Relaxed surfaces of Mo6B6Tl (P-4m2)

Miller indices refer to the conventional cell with roughly a = 3.1 Å, c = 31.1 Å. A slab's termination, or an adsorbate's site, needn't be the most stable one. Unless it was free, the lattice is the bulk crystal's, which may come from another functional.

A (001) slab (24 B, 24 Mo and 4 Tl atoms), relaxed in r2SCAN:
52
Lattice="4.4005 0 0 0 4.4005 0 0 0 42.6799" pbc="T T F"
Tl 0.002 4.39 6.501
Tl 2.203 2.19 7.515
Mo 0.002 2.19 9.541
Mo 2.203 4.39 9.541
B 2.203 2.19 10.23
B 0.002 4.39 10.153
B 3.31 1.083 11.192
B 1.095 3.297 11.192
Mo 1.098 1.085 11.955
Mo 3.308 3.295 11.955
Mo 3.304 1.089 13.714
Mo 1.102 3.291 13.714
B 1.101 1.089 14.438
B 3.304 3.291 14.438
B 2.203 2.19 15.463
B 0.002 4.39 15.465
Mo 0.002 2.19 16.17
Mo 2.203 4.39 16.17
Mo 2.203 2.19 17.977
Mo 0.002 4.39 17.979
B 0.002 2.19 18.682
B 2.203 4.39 18.682
B 1.102 1.089 19.709
B 3.303 3.291 19.709
Mo 3.302 1.091 20.419
Mo 1.103 3.289 20.419
Mo 1.102 1.089 22.22
Mo 3.304 3.291 22.22
B 3.302 1.091 22.929
B 1.103 3.289 22.929
B 0.002 2.19 23.956
B 2.203 4.39 23.956
Mo 2.203 2.19 24.659
Mo 0.002 4.39 24.661
Mo 0.002 2.19 26.468
Mo 2.203 4.39 26.468
B 2.203 2.19 27.174
B 0.002 4.39 27.175
B 3.301 1.091 28.2
B 1.104 3.289 28.2
Mo 1.104 1.091 28.924
Mo 3.302 3.289 28.924
Mo 3.298 1.095 30.683
Mo 1.107 3.285 30.683
B 1.11 1.097 31.446
B 3.296 3.283 31.446
B 0.002 4.39 32.408
B 2.203 2.19 32.485
Mo 0.002 2.19 33.097
Mo 2.203 4.39 33.097
Tl 0.002 4.39 35.123
Tl 2.203 2.19 36.137

A (001) slab with O added as an adsorbate (48 B, 48 Mo, 1 O and 8 Tl atoms), relaxed in r2SCAN with the first 92 atoms held:
105
Lattice="4.4005 4.4005 0 -4.4005 4.4005 0 0 0 42.6799" pbc="T T F"
Tl 0.002 4.39 5.251
Tl 0.002 8.791 5.251
Tl -2.198 6.59 6.265
Tl 2.203 6.59 6.265
Mo 0.002 2.19 8.291
Mo -2.198 4.39 8.291
Mo 2.203 4.39 8.291
Mo 0.002 6.59 8.291
B 0.002 4.39 8.903
B 0.002 8.791 8.903
B -2.198 6.59 8.98
B 2.203 6.59 8.98
B 1.095 3.297 9.942
B -1.091 5.483 9.942
B 3.31 5.483 9.942
B 1.095 7.698 9.942
Mo -1.093 3.295 10.705
Mo -3.303 5.486 10.705
Mo 1.098 5.486 10.705
Mo -1.093 7.695 10.705
Mo 1.102 3.291 12.464
Mo -1.097 5.489 12.464
Mo 3.304 5.489 12.464
Mo 1.102 7.692 12.464
B -1.096 3.291 13.188
B -3.299 5.489 13.188
B 1.101 5.489 13.188
B -1.096 7.692 13.188
B 0.002 4.39 14.215
B -2.198 6.59 14.213
B 2.203 6.59 14.213
B 0.002 8.791 14.215
Mo 0.002 2.19 14.92
Mo -2.198 4.39 14.92
Mo 2.203 4.39 14.92
Mo 0.002 6.59 14.92
Mo 0.002 4.39 16.729
Mo -2.198 6.59 16.727
Mo 2.203 6.59 16.727
Mo 0.002 8.791 16.729
B 0.002 2.19 17.432
B -2.198 4.39 17.432
B 2.203 4.39 17.432
B 0.002 6.59 17.432
B -1.097 3.291 18.459
B -3.299 5.49 18.459
B 1.102 5.49 18.459
B -1.097 7.691 18.459
Mo 1.103 3.289 19.169
Mo -1.099 5.491 19.169
Mo 3.302 5.491 19.169
Mo 1.103 7.69 19.169
Mo -1.097 3.291 20.97
Mo -3.299 5.489 20.97
Mo 1.102 5.489 20.97
Mo -1.097 7.691 20.97
B 1.103 3.289 21.679
B -1.098 5.491 21.679
B 3.302 5.491 21.679
B 1.103 7.69 21.679
B 0.002 2.19 22.706
B -2.198 4.39 22.706
B 2.203 4.39 22.706
B 0.002 6.59 22.706
Mo 0.002 4.39 23.411
Mo -2.198 6.59 23.409
Mo 2.203 6.59 23.409
Mo 0.002 8.791 23.411
Mo 0.002 2.19 25.218
Mo -2.198 4.39 25.218
Mo 2.203 4.39 25.218
Mo 0.002 6.59 25.218
B 0.002 4.39 25.925
B -2.198 6.59 25.924
B 2.203 6.59 25.924
B 0.002 8.791 25.925
B 1.104 3.289 26.95
B -1.099 5.492 26.95
B 3.301 5.492 26.95
B 1.104 7.689 26.95
Mo -1.099 3.289 27.674
Mo -3.297 5.491 27.674
Mo 1.104 5.491 27.674
Mo -1.099 7.69 27.674
Mo 1.107 3.285 29.433
Mo -1.102 5.495 29.433
Mo 3.298 5.495 29.433
Mo 1.107 7.686 29.433
B -1.105 3.283 30.196
B -3.291 5.497 30.196
B 1.11 5.497 30.196
B -1.105 7.683 30.196
B -2.169 2.219 31.176
B -0.025 4.363 31.155
B -2.166 6.623 31.235
B -0.034 8.755 31.179
Mo 0.009 2.184 31.837
Mo -2.205 4.396 31.837
Mo 2.129 4.462 31.922
Mo 0.074 6.518 31.921
O 1.075 5.463 33.392
Tl -4.338 4.428 33.943
Tl -0.52 3.87 34.312
Tl -2.128 6.658 34.422
Tl 1.846 6.133 35.509

A (001) slab (48 B, 48 Mo and 8 Tl atoms), relaxed in r2SCAN with the first 92 atoms held:
104
Lattice="4.4005 4.4005 0 -4.4005 4.4005 0 0 0 42.6799" pbc="T T F"
Tl 0.002 4.39 5.251
Tl 0.002 8.791 5.251
Tl -2.198 6.59 6.265
Tl 2.203 6.59 6.265
Mo 0.002 2.19 8.291
Mo -2.198 4.39 8.291
Mo 2.203 4.39 8.291
Mo 0.002 6.59 8.291
B 0.002 4.39 8.903
B 0.002 8.791 8.903
B -2.198 6.59 8.98
B 2.203 6.59 8.98
B 1.095 3.297 9.942
B -1.091 5.483 9.942
B 3.31 5.483 9.942
B 1.095 7.698 9.942
Mo -1.093 3.295 10.705
Mo -3.303 5.486 10.705
Mo 1.098 5.486 10.705
Mo -1.093 7.695 10.705
Mo 1.102 3.291 12.464
Mo -1.097 5.489 12.464
Mo 3.304 5.489 12.464
Mo 1.102 7.692 12.464
B -1.096 3.291 13.188
B -3.299 5.489 13.188
B 1.101 5.489 13.188
B -1.096 7.692 13.188
B 0.002 4.39 14.215
B -2.198 6.59 14.213
B 2.203 6.59 14.213
B 0.002 8.791 14.215
Mo 0.002 2.19 14.92
Mo -2.198 4.39 14.92
Mo 2.203 4.39 14.92
Mo 0.002 6.59 14.92
Mo 0.002 4.39 16.729
Mo -2.198 6.59 16.727
Mo 2.203 6.59 16.727
Mo 0.002 8.791 16.729
B 0.002 2.19 17.432
B -2.198 4.39 17.432
B 2.203 4.39 17.432
B 0.002 6.59 17.432
B -1.097 3.291 18.459
B -3.299 5.49 18.459
B 1.102 5.49 18.459
B -1.097 7.691 18.459
Mo 1.103 3.289 19.169
Mo -1.099 5.491 19.169
Mo 3.302 5.491 19.169
Mo 1.103 7.69 19.169
Mo -1.097 3.291 20.97
Mo -3.299 5.489 20.97
Mo 1.102 5.489 20.97
Mo -1.097 7.691 20.97
B 1.103 3.289 21.679
B -1.098 5.491 21.679
B 3.302 5.491 21.679
B 1.103 7.69 21.679
B 0.002 2.19 22.706
B -2.198 4.39 22.706
B 2.203 4.39 22.706
B 0.002 6.59 22.706
Mo 0.002 4.39 23.411
Mo -2.198 6.59 23.409
Mo 2.203 6.59 23.409
Mo 0.002 8.791 23.411
Mo 0.002 2.19 25.218
Mo -2.198 4.39 25.218
Mo 2.203 4.39 25.218
Mo 0.002 6.59 25.218
B 0.002 4.39 25.925
B -2.198 6.59 25.924
B 2.203 6.59 25.924
B 0.002 8.791 25.925
B 1.104 3.289 26.95
B -1.099 5.492 26.95
B 3.301 5.492 26.95
B 1.104 7.689 26.95
Mo -1.099 3.289 27.674
Mo -3.297 5.491 27.674
Mo 1.104 5.491 27.674
Mo -1.099 7.69 27.674
Mo 1.107 3.285 29.433
Mo -1.102 5.495 29.433
Mo 3.298 5.495 29.433
Mo 1.107 7.686 29.433
B -1.105 3.283 30.196
B -3.291 5.497 30.196
B 1.11 5.497 30.196
B -1.105 7.683 30.196
B 0.002 4.391 31.155
B -2.198 6.591 31.238
B 2.203 6.591 31.24
B 0.002 8.791 31.156
Mo 0.003 2.19 31.847
Mo -2.198 4.391 31.847
Mo 2.203 4.39 31.847
Mo 0.002 6.591 31.847
Tl -0.006 4.381 33.873
Tl 0.003 8.791 33.871
Tl -2.204 6.582 34.887
Tl 2.184 6.571 34.886

A (001) slab (48 B, 48 Mo and 8 Tl atoms), relaxed in HSE06+D4 with the first 92 atoms held:
104
Lattice="4.4005 4.4005 0 -4.4005 4.4005 0 0 0 42.6799" pbc="T T F"
Tl 0.002 4.39 5.251
Tl 0.002 8.791 5.251
Tl -2.198 6.59 6.265
Tl 2.203 6.59 6.265
Mo 0.002 2.19 8.291
Mo -2.198 4.39 8.291
Mo 2.203 4.39 8.291
Mo 0.002 6.59 8.291
B 0.002 4.39 8.903
B 0.002 8.791 8.903
B -2.198 6.59 8.98
B 2.203 6.59 8.98
B 1.095 3.297 9.942
B -1.091 5.483 9.942
B 3.31 5.483 9.942
B 1.095 7.698 9.942
Mo -1.093 3.295 10.705
Mo -3.303 5.486 10.705
Mo 1.098 5.486 10.705
Mo -1.093 7.695 10.705
Mo 1.102 3.291 12.464
Mo -1.097 5.489 12.464
Mo 3.304 5.489 12.464
Mo 1.102 7.692 12.464
B -1.096 3.291 13.188
B -3.299 5.489 13.188
B 1.101 5.489 13.188
B -1.096 7.692 13.188
B 0.002 4.39 14.215
B -2.198 6.59 14.213
B 2.203 6.59 14.213
B 0.002 8.791 14.215
Mo 0.002 2.19 14.92
Mo -2.198 4.39 14.92
Mo 2.203 4.39 14.92
Mo 0.002 6.59 14.92
Mo 0.002 4.39 16.729
Mo -2.198 6.59 16.727
Mo 2.203 6.59 16.727
Mo 0.002 8.791 16.729
B 0.002 2.19 17.432
B -2.198 4.39 17.432
B 2.203 4.39 17.432
B 0.002 6.59 17.432
B -1.097 3.291 18.459
B -3.299 5.49 18.459
B 1.102 5.49 18.459
B -1.097 7.691 18.459
Mo 1.103 3.289 19.169
Mo -1.099 5.491 19.169
Mo 3.302 5.491 19.169
Mo 1.103 7.69 19.169
Mo -1.097 3.291 20.97
Mo -3.299 5.489 20.97
Mo 1.102 5.489 20.97
Mo -1.097 7.691 20.97
B 1.103 3.289 21.679
B -1.098 5.491 21.679
B 3.302 5.491 21.679
B 1.103 7.69 21.679
B 0.002 2.19 22.706
B -2.198 4.39 22.706
B 2.203 4.39 22.706
B 0.002 6.59 22.706
Mo 0.002 4.39 23.411
Mo -2.198 6.59 23.409
Mo 2.203 6.59 23.409
Mo 0.002 8.791 23.411
Mo 0.002 2.19 25.218
Mo -2.198 4.39 25.218
Mo 2.203 4.39 25.218
Mo 0.002 6.59 25.218
B 0.002 4.39 25.925
B -2.198 6.59 25.924
B 2.203 6.59 25.924
B 0.002 8.791 25.925
B 1.104 3.289 26.95
B -1.099 5.492 26.95
B 3.301 5.492 26.95
B 1.104 7.689 26.95
Mo -1.099 3.289 27.674
Mo -3.297 5.491 27.674
Mo 1.104 5.491 27.674
Mo -1.099 7.69 27.674
Mo 1.107 3.285 29.433
Mo -1.102 5.495 29.433
Mo 3.298 5.495 29.433
Mo 1.107 7.686 29.433
B -1.105 3.283 30.196
B -3.291 5.497 30.196
B 1.11 5.497 30.196
B -1.105 7.683 30.196
B 0.002 4.39 31.142
B 0.002 8.791 31.142
B -2.198 6.59 31.212
B 2.203 6.59 31.212
Mo 0.002 2.19 31.804
Mo -2.198 4.39 31.804
Mo 2.203 4.39 31.804
Mo 0.002 6.59 31.804
Tl 0.002 4.39 33.803
Tl 0.002 8.791 33.803
Tl -2.198 6.59 34.723
Tl 2.203 6.59 34.723
